Relaxed structures: amorphous SiO2/HfO2 with an oxide layer of 75% Dy and 25% V

Each slab has the added oxide between SiO2 below and HfO2 above. Learned potentials melted, quenched and relaxed it. DFT then relaxed only its middle, for up to 12 steps.

A slab (Dy6Hf24O110Si24V2), relaxed in r2SCAN:
166
Lattice="10.5 0 0 0 10.5 0 0 0 29" pbc="T T F"
O 7.008 1.477 5.053
O 7.602 4.289 5.086
O 7.91 9.407 5.139
O 3.692 1.853 5.253
O 8.846 6.849 5.312
O 3.615 4.779 5.354
O 2.352 7.379 5.429
O 5.194 10.15 5.457
O 0.074 8.82 5.662
Si 6.789 10.482 5.698
Si 7.038 2.917 5.823
O 2.514 9.981 5.755
Si 9.007 8.393 5.864
Si 3.836 0.393 6.007
Si 3.943 3.288 6.008
Si 7.943 5.652 5.959
Si 1.629 8.667 6.15
Si 2.973 6.073 6.176
O 6.534 6.389 6.271
O 5.534 3.272 6.364
O 1.665 5.462 6.928
O 8.116 2.613 6.989
O 2.869 3.189 7.238
O 4.109 6.675 7.182
O 8.678 5.124 7.323
O 6.96 10.434 7.318
O 0.127 3.354 7.541
O 8.649 8.45 7.463
O 3.984 0.674 7.613
Si 5.672 6.67 7.602
Si 1.584 4.051 7.706
Si 9.042 3.619 7.837
O 1.655 8.47 7.776
Si 7.398 9.168 8.239
O 6.181 8.06 8.298
O 5.913 5.393 8.57
Si 3.888 0.264 9.187
O 1.679 4.531 9.27
Si 1.509 8.725 9.335
O 8.859 3.542 9.444
O 5.212 9.93 9.596
O 0.148 9.441 9.724
O 7.758 9.704 9.749
O 2.703 9.781 9.665
O 1.459 7.222 10.03
O 3.945 1.622 10.057
Si 5.992 5.126 10.186
O 5.731 3.549 10.351
Si 1.312 5.624 10.413
Si 6.383 10.145 10.646
O 7.534 5.448 10.671
Si 8.846 4.463 10.802
O 10.212 5.421 10.822
Si 5.09 2.248 11.048
O 4.898 5.999 10.994
O 6.336 1.158 11.149
Dy 9.461 8.826 11.262
O 2.35 5.361 11.627
O 6.451 9.008 11.767
O 8.725 3.554 12.135
Si 3.728 6.157 12.165
O 3.312 7.684 12.399
O 4.475 2.551 12.471
O 8.37 7.557 12.898
O 0.299 9.442 12.875
O 8.414 10.05 12.957
Si 7.276 8.846 13.16
O 4.194 5.413 13.518
Dy 2.35 8.883 13.809
Si 9.817 10.147 14.046
O 3.729 0.041 14.11
O 9.756 1.345 14.132
Hf 8.901 3.357 14.125
Dy 3.791 3.445 14.171
O 9.693 5.102 14.199
O 6.374 0.739 14.349
O 6.295 8.451 14.295
Hf 9.276 6.997 14.589
O 1.796 2.569 14.719
O 0.757 7.509 14.844
V 4.995 0.518 15.15
O 7.336 3.862 15.229
O 9.154 9.092 15.166
O 0.74 10.353 15.177
V 0.664 1.664 15.508
O 3.143 7.386 15.537
O 7.76 6.457 15.743
O 4.596 2.156 15.796
Dy 5.405 7.576 15.952
O 9.897 2.825 16.067
Si 1.685 6.962 16.087
Si 7.266 5.03 16.357
O 5.098 9.759 16.41
O 0.959 5.589 16.531
O 5.703 5.376 16.737
O 1.003 1.291 17.198
Dy 10.316 9.53 17.361
O 1.315 7.798 17.484
O 8.245 4.712 17.661
O 6.409 8.031 17.911
Dy 4.593 2.447 18.018
O 9.161 7.763 18.011
O 8.997 0.67 18.063
O 3.315 4.362 18.134
O 3.528 0.541 18.155
Hf 10.041 2.422 18.184
Hf 10.351 6.133 18.22
O 3.941 7.627 18.24
O 6.144 0.937 18.503
Hf 5.081 9.603 18.513
O 0.218 4.221 18.688
Hf 4.859 5.743 18.679
O 5.889 3.887 19.016
O 1.184 9.55 19.287
Hf 7.695 7.835 19.521
Hf 2.38 7.88 19.52
O 0.98 2.191 19.627
Hf 7.728 0.562 19.659
Hf 2.307 0.679 19.684
Hf 2.08 4.17 19.685
Hf 7.629 4.46 19.679
O 1.204 6.24 19.659
O 6.445 6.172 19.835
O 8.614 2.564 19.886
O 8.968 6.034 20.025
O 6.441 9.441 19.991
O 3.491 2.519 20.095
O 3.675 9.475 20.15
O 8.926 9.467 20.135
O 3.583 5.91 20.196
O 7.715 0.745 21.768
O 2.466 0.762 21.769
O 7.715 4.246 21.763
O 2.466 4.256 21.762
O 7.715 7.749 21.766
O 2.465 7.765 21.765
O 4.995 0.753 21.961
O 10.245 0.756 21.964
O 4.995 4.253 21.958
O 10.245 4.253 21.964
O 4.995 7.756 21.96
O 10.243 7.758 21.965
Hf 3.879 2.504 22.247
Hf 9.131 2.503 22.25
Hf 3.883 6.005 22.244
Hf 9.133 6.002 22.249
Hf 3.878 9.506 22.251
Hf 9.129 9.505 22.253
Hf 6.468 4.248 23.348
Hf 6.464 0.748 23.352
Hf 1.215 0.758 23.355
Hf 1.22 4.256 23.35
Hf 6.466 7.749 23.351
Hf 1.217 7.759 23.352
O 2.513 2.511 23.724
O 7.76 2.497 23.721
O 2.516 6.008 23.716
O 7.765 5.993 23.721
O 2.511 9.51 23.726
O 7.76 9.494 23.727
O 0.07 2.508 23.78
O 5.319 2.502 23.775
O 0.075 6.008 23.775
O 5.322 6.002 23.772
O 0.068 9.51 23.781
O 5.318 9.501 23.779

A slab (Dy6Hf24O110Si24V2), relaxed in r2SCAN:
166
Lattice="10.5 0 0 0 10.5 0 0 0 30" pbc="T T F"
O 0.666 5.363 5.486
O 9.705 2.914 5.568
O 4.953 0.424 5.926
O 2.442 7.147 5.855
O 10.183 0.298 5.995
O 7.594 1.298 6.006
O 0.193 8.203 6.092
O 2.316 9.972 6.092
Si 9.18 1.547 6.344
Si 10.303 4.247 6.301
O 4.221 5.457 6.334
Si 0.956 6.766 6.309
O 5.508 2.968 6.461
Si 6.073 1.426 6.608
O 6.653 5.391 6.599
O 4.506 8.368 6.554
Si 0.749 9.684 6.558
Si 3.874 9.891 6.629
O 9.153 5.271 6.76
Si 3.725 6.947 6.791
Si 5.353 4.503 6.978
O 0.578 3.699 7.622
Si 7.882 5.614 7.604
O 9.308 1.839 7.943
O 0.909 6.389 7.908
O 6.154 0.969 8.174
O 0.769 9.697 8.191
O 3.804 10.355 8.193
O 7.91 7.113 8.255
O 3.369 6.848 8.388
O 5.13 4.514 8.6
Si 10.492 2.656 8.718
O 7.689 4.542 8.826
Si 4.909 0.551 9.143
O 1.204 1.643 9.096
Si 2.011 6.292 9.094
Si 1.067 0.063 9.519
Si 6.294 4.837 9.652
O 4.444 1.979 9.761
O 2.192 4.827 9.802
Si 7.567 7.266 9.89
O 9.935 3.327 10.07
O 6.207 6.388 10.053
O 1.627 7.291 10.299
O 7.177 8.776 10.34
O 4.989 10.093 10.447
O 2.351 10.238 10.437
O 10.296 10.198 10.441
O 6.021 3.917 10.912
O 8.615 6.647 10.988
Si 4.873 2.796 11.078
Si 3.615 9.851 11.337
Si 2.385 4.522 11.4
O 8.111 0.288 11.654
Si 10.118 3.238 11.684
O 3.51 3.402 11.674
Si 2.282 7.34 11.797
O 3.579 8.316 11.773
Si 7.212 9.45 11.822
Si 9.73 0.235 11.851
O 10.43 1.682 12.101
O 5.697 1.91 12.135
O 0.985 4.066 12.082
O 2.863 5.863 12.156
O 3.701 0.317 12.648
O 8.971 3.797 12.604
Si 8.349 6.646 12.655
O 1.157 7.801 12.8
O 7.847 8.276 12.783
O 6.13 9.974 12.979
O 7.083 5.783 13.131
Si 5.161 0.799 13.193
O 9.979 9.907 13.183
O 9.584 6.453 13.657
Dy 7.188 3.848 13.93
O 5.283 1.593 14.544
Dy 0.083 4.623 14.623
V 0.854 7.991 14.58
Dy 0.44 0.547 14.823
O 1.1 2.606 14.821
O 1.892 9.242 14.839
Dy 8.132 9.367 14.776
O 8.72 0.856 15.3
O 8.848 3.613 15.276
O 1.456 6.556 15.295
O 10.003 8.661 15.502
O 4.398 7.026 15.998
O 6.584 8.759 16.121
O 6.534 3.624 16.175
O 3.424 3.862 16.349
Hf 4.891 2.319 16.464
O 3.276 1.257 16.713
Hf 8.128 2.264 16.667
Hf 1.822 2.575 16.714
O 0.655 4.511 16.825
V 5.734 7.481 16.87
O 0.513 0.866 16.986
O 6.453 1.12 16.987
Dy 2.835 5.8 17.033
O 6.89 6.222 17.038
O 5.314 8.447 18.334
O 8.669 1.115 18.367
O 5.212 3.132 18.4
O 8.473 3.709 18.351
Hf 6.476 4.765 18.443
O 1.265 8.717 18.428
O 8.648 8.891 18.516
Dy 6.823 10.101 18.514
Hf 10.349 10.115 18.46
O 4.708 5.907 18.595
O 1.484 2.997 18.671
Hf 0.128 4.583 18.806
O 1.786 5.818 18.981
O 9.903 6.269 19.61
O 6.967 6.21 19.814
O 3.52 0.863 19.877
O 0.216 0.761 19.993
Hf 8.404 2.319 20.042
Hf 5.127 7.35 20.033
Hf 1.385 7.533 19.963
O 6.704 1.048 20.118
Hf 8.502 7.591 20.089
Hf 1.871 1.863 20.237
Hf 4.977 2.18 20.159
O 10.156 3.458 20.516
O 6.801 3.566 20.486
O 3.288 8.12 20.469
O 6.706 8.68 20.546
O 10.242 8.655 20.619
O 3.324 3.353 20.672
O 1.522 2.241 22.226
O 5.025 2.239 22.221
O 8.524 2.243 22.221
O 1.531 7.492 22.208
O 5.025 7.49 22.219
O 8.524 7.492 22.212
O 1.53 4.766 22.41
O 5.028 4.766 22.411
O 8.528 4.77 22.409
O 1.528 10.021 22.405
O 5.029 10.017 22.418
O 8.526 10.02 22.412
Hf 3.278 3.651 22.705
Hf 6.778 3.652 22.7
Hf 10.277 3.655 22.706
Hf 3.277 8.903 22.697
Hf 6.778 8.904 22.702
Hf 10.277 8.907 22.691
Hf 1.527 0.986 23.806
Hf 5.028 0.989 23.807
Hf 8.528 0.991 23.805
Hf 1.53 6.243 23.794
Hf 5.029 6.237 23.802
Hf 8.529 6.242 23.797
O 3.277 2.283 24.181
O 6.775 2.283 24.176
O 10.271 2.287 24.183
O 3.28 5.093 24.226
O 6.779 5.091 24.225
O 10.28 5.098 24.224
O 3.272 7.535 24.172
O 6.781 7.532 24.174
O 10.279 7.538 24.162
O 3.274 10.341 24.225
O 6.78 10.341 24.233
O 10.28 10.343 24.222

A slab (Dy6Hf24O110Si24V2), relaxed in r2SCAN:
166
Lattice="10.5 0 0 0 10.5 0 0 0 30" pbc="T T F"
O 9.567 7.525 5.373
O 6.724 8.22 5.351
O 1.742 6.793 5.829
O 4.538 7.1 5.872
Si 8.147 7.855 6.141
Si 5.357 8.448 6.29
Si 0.199 6.823 6.351
O 7.968 3.675 6.521
O 10.166 5.298 6.601
Si 3.17 6.574 6.601
O 4.016 9.436 6.632
O 6.979 1.038 6.814
O 5.403 3.307 6.801
O 3.407 5.007 6.853
O 8.493 9.266 6.923
O 7.877 6.436 6.986
Si 6.842 2.643 7.149
Si 8.683 5.002 7.207
O 6.141 8.973 7.647
Si 7.304 10.127 7.635
Si 4.506 4.257 7.768
O 0.11 7.643 7.753
O 3.148 7.397 8.006
Si 3.329 9.028 8.08
O 1.824 9.548 8.33
O 5.345 5.358 8.682
O 6.963 2.756 8.759
O 3.683 3.305 8.779
O 8.854 4.557 8.78
Si 0.592 8.653 8.917
O 7.638 0.006 9.161
O 9.391 1.949 9.407
O 4.172 9.455 9.396
O 10.077 9.801 9.4
Si 8.318 3.173 9.519
Si 9.031 0.398 9.875
O 1.022 7.727 10.141
Si 5.319 5.842 10.268
Si 3.772 3.341 10.392
O 4.798 7.313 10.639
Si 4.715 8.926 10.844
O 5.038 2.467 10.895
O 2.347 2.83 10.929
O 4.165 4.855 10.936
O 6.847 5.687 10.863
O 7.728 3.083 11.027
O 9.192 7.021 11.161
O 6.224 9.4 11.22
O 8.653 0.187 11.445
Si 0.264 7.447 11.548
Si 6.372 2.607 11.788
Si 8.117 6.047 11.848
O 3.781 9.384 12.098
Si 7.214 10.265 12.163
O 1.101 6.351 12.332
O 0.138 8.856 12.313
Si 1.768 2.306 12.369
O 1.919 0.705 12.493
O 6.528 1.179 12.492
O 0.194 2.746 12.468
O 8.987 4.843 12.479
O 6.22 3.641 13.033
O 7.408 6.805 13.148
Si 2.987 10.228 13.274
O 2.73 3.098 13.422
Si 9.811 3.772 13.403
Dy 2.501 5.356 13.54
O 7.673 9.553 13.519
O 4.722 6.105 13.675
Hf 9.644 9.552 13.833
O 8.57 2.993 14.188
O 2.197 9.109 14.176
O 3.842 0.659 14.264
V 6.214 6.321 14.316
O 0.399 4.431 14.393
Si 6.999 3.322 14.45
O 10.386 0.408 14.915
O 10.293 8.053 15.025
O 6.921 4.859 15.117
O 6.002 2.353 15.256
Hf 3.707 2.476 15.26
Si 1.438 8.191 15.264
O 2.167 6.746 15.351
O 3.317 4.509 15.529
O 6.016 7.216 15.726
O 2.041 2.154 16.153
Dy 1.16 4.309 16.462
O 7.227 0.158 16.765
O 10.067 5.835 16.83
Dy 3.927 6.34 16.793
O 1.349 8.813 16.767
Dy 0.672 0.583 16.889
O 7.783 3.169 17.121
Dy 8.009 5.265 17.186
O 4.179 8.441 17.241
Hf 6.434 1.83 17.313
O 4.47 2.737 17.252
O 10.381 2.725 17.433
Dy 6.438 8.85 17.436
Hf 10.096 7.798 17.533
O 8.121 7.433 17.663
O 9.739 9.772 18.184
O 2.587 5.064 18.31
O 5.379 5.565 18.454
O 5.264 0.217 18.593
O 2.203 0.183 18.695
V 9.689 2.942 18.974
Hf 4.332 3.773 18.959
Hf 3.727 9.316 18.965
O 9.025 4.578 19.126
O 0.441 7.022 19.149
O 8.717 1.616 19.288
O 6.051 2.72 19.35
O 5.678 8.305 19.508
O 0.616 2.677 19.928
O 3.214 7.603 19.912
Hf 2.003 6.058 20.102
Hf 9.07 10.125 20.055
O 3.596 2.413 20.209
O 8.777 8.193 20.204
Hf 5.436 6.569 20.314
Hf 5.494 1.107 20.398
Hf 1.966 1.204 20.398
Hf 9.132 6.303 20.409
O 3.869 5.153 20.73
O 7.177 0.056 20.834
O 7.204 5.694 20.772
O 0.353 10.449 20.878
O 3.77 10.419 20.851
O 0.327 5.3 20.961
O 2.017 1.221 22.515
O 5.529 1.222 22.512
O 9.022 1.228 22.512
O 2.026 6.47 22.508
O 5.521 6.473 22.51
O 9.021 6.475 22.507
O 2.023 3.941 22.703
O 5.522 3.943 22.7
O 9.022 3.948 22.707
O 2.02 9.193 22.705
O 5.521 9.194 22.709
O 9.021 9.198 22.704
Hf 0.273 5.059 22.99
Hf 3.772 5.059 22.991
Hf 7.271 5.061 22.99
Hf 0.271 10.313 22.996
Hf 3.771 10.307 22.995
Hf 7.271 10.313 22.997
Hf 2.021 2.474 24.098
Hf 5.523 2.475 24.095
Hf 9.022 2.475 24.099
Hf 2.02 7.721 24.093
Hf 5.521 7.722 24.096
Hf 9.02 7.725 24.092
O 0.269 1.179 24.473
O 3.774 1.178 24.465
O 7.276 1.18 24.473
O 0.273 3.622 24.522
O 3.772 3.62 24.521
O 7.269 3.623 24.519
O 0.274 6.429 24.462
O 3.772 6.426 24.465
O 7.27 6.429 24.465
O 0.269 8.87 24.52
O 3.768 8.869 24.524
O 7.271 8.871 24.522

A slab (Dy6Hf24O110Si24V2), relaxed in r2SCAN:
166
Lattice="10.5 0 0 0 10.5 0 0 0 30" pbc="T T F"
O 8.241 4.316 5.444
O 5.349 4.508 5.576
O 0.232 5.026 5.563
O 10.277 2.437 5.965
O 2.716 5.594 5.977
O 0.695 7.567 6.033
Si 9.689 3.949 6.149
O 0.072 10.287 6.212
Si 6.854 4.629 6.258
O 8.18 1.117 6.405
Si 1.188 6.043 6.38
O 2.595 9.152 6.392
Si 3.985 4.705 6.502
O 5.634 1.477 6.625
O 3.477 3.138 6.74
Si 0.996 9.025 6.7
Si 9.772 1.103 6.763
O 6.851 6.189 6.768
O 5.046 8.304 7.205
Si 7.044 1.832 7.32
Si 4.295 1.884 7.438
O 6.988 3.467 7.41
Si 3.743 9.258 7.541
Si 5.669 6.847 7.707
O 3.729 0.395 7.755
O 9.613 4.097 7.776
O 4.532 5.652 7.752
O 0.929 5.877 7.992
O 0.747 9.041 8.311
O 9.845 1.242 8.415
O 7.288 1.22 8.816
O 4.702 2.615 8.822
Si 10.188 5.199 8.815
O 3.22 8.6 8.934
O 8.946 6.193 9.099
O 6.398 7.083 9.133
Si 8.708 1.48 9.595
Si 1.737 8.847 9.586
Si 7.617 6.483 9.977
O 0.384 4.489 10.089
O 8.347 2.917 10.313
Si 4.309 2.656 10.381
O 2.989 3.618 10.423
O 1.169 7.634 10.499
O 1.907 10.122 10.529
O 7.123 5.156 10.701
O 9.189 0.544 10.793
O 4.027 1.172 10.879
Si 1.627 4.176 11.112
O 5.662 3.108 11.21
Si 7.227 3.64 11.239
O 7.774 7.612 11.159
Si 3.075 0.058 11.591
O 1.97 5.585 11.835
Si 1.065 6.905 11.934
O 4.034 9.349 12.051
O 1.092 3.148 12.237
O 9.96 6.477 12.214
Si 8.903 0.044 12.318
Si 8.839 7.652 12.434
O 9.61 9.054 12.381
O 7.31 10.309 12.444
O 2.203 0.839 12.696
Dy 5.964 8.747 12.654
O 7.562 3.665 12.809
Si 2.168 2.371 13.218
O 3.521 3.223 13.243
O 1.493 7.74 13.24
O 9.588 0.884 13.504
O 7.895 7.384 13.702
Dy 5.533 2.921 14.011
Dy 8.713 4.841 14.362
O 4.078 0.905 14.454
O 1.56 2.233 14.742
O 5.946 9.258 14.778
O 0.605 5.5 14.871
V 0.954 7.19 14.883
O 6.523 1.352 15.078
O 6.605 4.494 15.093
Si 5.382 0.228 15.205
Hf 10.092 1.474 15.332
O 9.209 3.161 15.416
O 10.079 7.974 15.51
O 2.287 7.284 15.871
Dy 7.917 8.602 15.922
Hf 2.95 1.43 16.171
O 4.773 6.104 16.21
O 3.978 3.195 16.32
Dy 2.573 5.069 16.312
Si 6.266 5.474 16.318
O 7.496 6.542 16.322
O 9.055 0.031 16.383
O 4.574 0.122 16.648
O 1.047 0.699 16.773
O 0.693 3.367 17.155
O 6.318 4.803 17.876
O 1.242 5.702 18.014
O 6.252 8.888 18.012
O 8.855 8.485 18.099
Hf 10.136 10.254 18.108
O 0.84 8.605 18.215
O 3.415 1.664 18.273
O 6.116 1.659 18.297
O 9.319 1.926 18.338
O 3.639 5.013 18.289
O 9.181 5 18.307
Dy 4.828 7.062 18.282
V 10.162 3.467 18.428
O 3.594 8.838 18.379
Hf 4.861 3.321 18.506
Hf 10.245 6.932 18.628
Hf 4.965 10.408 18.653
O 1.073 0.128 19.652
Hf 7.581 1.684 19.748
O 0.993 3.413 19.681
Hf 7.528 5.086 19.691
O 6.445 6.836 19.723
Hf 7.513 8.65 19.676
Hf 2.287 5.307 19.764
Hf 2.197 8.754 19.754
Hf 2.211 1.712 19.875
O 8.895 10.411 19.95
O 6.297 3.472 19.997
O 6.4 10.393 20.104
O 3.591 3.394 20.214
O 8.819 3.426 20.249
O 3.559 6.918 20.168
O 8.892 6.898 20.19
O 1.037 6.972 20.168
O 3.586 0.02 20.27
O 2.467 1.689 21.866
O 7.716 1.683 21.867
O 2.466 5.184 21.866
O 7.715 5.187 21.866
O 2.465 8.683 21.865
O 7.715 8.686 21.867
O 4.995 1.684 22.064
O 10.246 1.684 22.062
O 4.994 5.186 22.061
O 10.244 5.18 22.063
O 4.995 8.685 22.063
O 10.242 8.683 22.063
Hf 3.881 3.435 22.349
Hf 9.131 3.432 22.349
Hf 3.881 6.936 22.348
Hf 9.13 6.932 22.348
Hf 3.883 10.434 22.347
Hf 9.131 10.434 22.349
Hf 1.217 8.682 23.45
Hf 1.219 1.684 23.452
Hf 6.468 1.684 23.453
Hf 1.218 5.181 23.452
Hf 6.467 5.185 23.451
Hf 6.469 8.684 23.453
O 2.514 3.437 23.825
O 7.762 3.435 23.821
O 2.515 6.934 23.823
O 7.766 6.935 23.825
O 2.515 10.436 23.818
O 7.765 10.437 23.824
O 0.072 3.432 23.879
O 5.321 3.436 23.876
O 0.074 6.932 23.873
O 5.324 6.937 23.875
O 0.073 10.434 23.875
O 5.323 10.434 23.878

A slab (Dy6Hf24O110Si24V2), relaxed in r2SCAN:
166
Lattice="10.5 0 0 0 10.5 0 0 0 29" pbc="T T F"
O 6.974 1.133 5.036
O 4.211 0.313 5.217
O 9.504 0.503 5.226
O 8.792 3.213 5.226
O 1.548 0.157 5.26
Si 8.408 1.641 5.625
O 10.424 8.464 5.754
Si 5.689 0.572 5.887
Si 2.854 0.858 5.932
O 9.564 5.928 5.874
Si 0.152 10.073 5.92
O 3.076 2.492 6.007
Si 8.686 4.574 6.171
O 7.142 5.053 6.153
O 6.045 9.573 6.381
Si 9.586 7.378 6.651
O 4.683 4.481 6.77
O 8.088 7.968 6.75
O 5.433 1.809 6.923
Si 4.251 2.934 7.069
Si 5.97 5.375 7.216
O 8.391 1.663 7.26
O 5.741 6.997 7.296
Si 6.633 8.383 7.294
O 2.651 0.529 7.543
O 0.504 2.255 7.598
O 0.215 10.229 7.555
O 9.149 4.119 7.665
Si 9.465 2.589 8.061
Si 1.196 0.878 8.177
O 10.138 7.206 8.185
O 3.826 2.789 8.609
O 6.43 4.784 8.652
O 6.766 9.087 8.736
O 4.027 5.133 9.535
O 6.115 2.379 9.621
O 8.987 2.372 9.594
Si 5.271 4.006 9.602
O 1.423 5.759 9.565
Si 0.226 6.855 9.633
O 1.479 0.891 9.765
Dy 4.107 0.884 9.918
Si 7.556 1.894 10.246
O 7.62 0.301 10.415
O 0.809 8.175 10.391
Si 6.736 9.345 10.373
Si 2.794 5.604 10.454
O 9.512 6.343 10.542
O 5.215 9.768 10.632
O 7.302 7.845 10.807
O 3.041 7.103 11.101
O 5.598 4.266 11.176
Si 1.112 0.553 11.386
O 3.937 2.16 11.537
Si 8.322 6.801 11.518
O 2.521 4.457 11.586
Si 1.939 8.225 11.568
O 2.272 9.865 11.595
O 10.144 0.172 11.757
O 7.62 2.621 11.772
O 7.756 5.36 11.982
O 1.459 1.976 12.145
Si 2.787 2.995 12.243
Si 6.84 4.076 12.15
O 7.211 9.693 12.641
O 8.8 7.536 12.887
Dy 8.598 0.804 13.146
O 1.45 7.79 13.053
Si 7.735 8.524 13.63
O 6.318 3.962 13.665
O 2.782 3.163 13.873
O 0.013 3.822 13.919
O 3.825 7.357 14.035
O 6.529 7.602 14.21
O 0.031 1.209 14.446
V 1.014 2.646 14.444
Si 2.245 7.511 14.469
O 8.507 9.491 14.721
O 7.272 1.695 14.873
Si 5.118 7.58 15.012
V 6.839 3.318 15.227
O 1.79 6.128 15.219
O 2.006 8.791 15.435
O 8.204 4.114 15.695
O 5.001 9.007 15.749
Dy 10.232 5.181 15.865
O 1.402 3.269 16.023
Dy 3.494 4.709 16.023
Dy 10.429 9.819 15.991
O 5.013 6.407 16.114
O 9.09 6.926 16.139
O 5.442 3.502 16.236
O 4.865 0.912 16.34
Dy 6.823 10.299 16.297
O 1.67 0.603 16.524
Hf 3.393 10.052 16.778
O 8.853 0.514 16.972
O 3.367 3.381 17.824
O 7.113 8.511 17.776
O 0.186 5.894 17.939
O 3.394 8.39 17.916
O 0.053 8.564 17.894
Hf 1.692 2.042 17.992
Hf 5.09 2.079 18.018
O 10.29 3.216 17.991
O 3.326 5.888 17.993
O 6.908 5.936 18.046
Hf 8.644 7.051 18.05
O 7.108 2.967 18.164
Hf 5.155 7.021 18.296
O 6.32 0.485 18.441
O 3.382 0.869 18.411
Hf 8.822 1.804 18.521
Hf 1.729 7.219 18.507
O 0.376 0.854 18.919
Hf 3.392 4.493 19.637
Hf 6.995 4.476 19.552
Hf 10.481 4.515 19.602
O 8.759 5.597 19.596
Hf 6.983 9.516 19.606
O 5.152 5.57 19.732
Hf 10.339 9.621 19.67
O 8.598 0.313 19.854
O 5.089 3.038 19.929
O 1.723 3.104 19.916
O 1.713 5.699 19.929
O 5.436 8.238 19.917
O 8.7 8.277 19.921
O 8.757 3.149 20.126
O 1.462 8.381 20.063
O 3.429 4.246 21.711
O 6.941 4.244 21.714
O 10.437 4.245 21.714
O 3.433 9.493 21.706
O 6.941 9.493 21.708
O 10.436 9.494 21.707
O 3.432 1.716 21.906
O 6.937 1.716 21.903
O 10.434 1.717 21.909
O 3.435 6.965 21.907
O 6.933 6.964 21.903
O 10.433 6.964 21.907
Hf 1.683 2.832 22.198
Hf 5.184 2.83 22.19
Hf 8.686 2.834 22.196
Hf 1.683 8.079 22.189
Hf 5.185 8.08 22.191
Hf 8.684 8.082 22.189
Hf 3.433 0.241 23.293
Hf 6.936 0.245 23.293
Hf 10.434 0.242 23.294
Hf 3.433 5.494 23.298
Hf 6.934 5.496 23.297
Hf 10.433 5.495 23.3
O 1.683 1.387 23.724
O 5.185 1.389 23.716
O 8.683 1.391 23.723
O 1.686 4.198 23.674
O 5.181 4.199 23.662
O 8.689 4.199 23.672
O 1.682 6.641 23.721
O 5.185 6.642 23.724
O 8.68 6.643 23.721
O 1.686 9.445 23.663
O 5.185 9.448 23.662
O 8.687 9.448 23.664
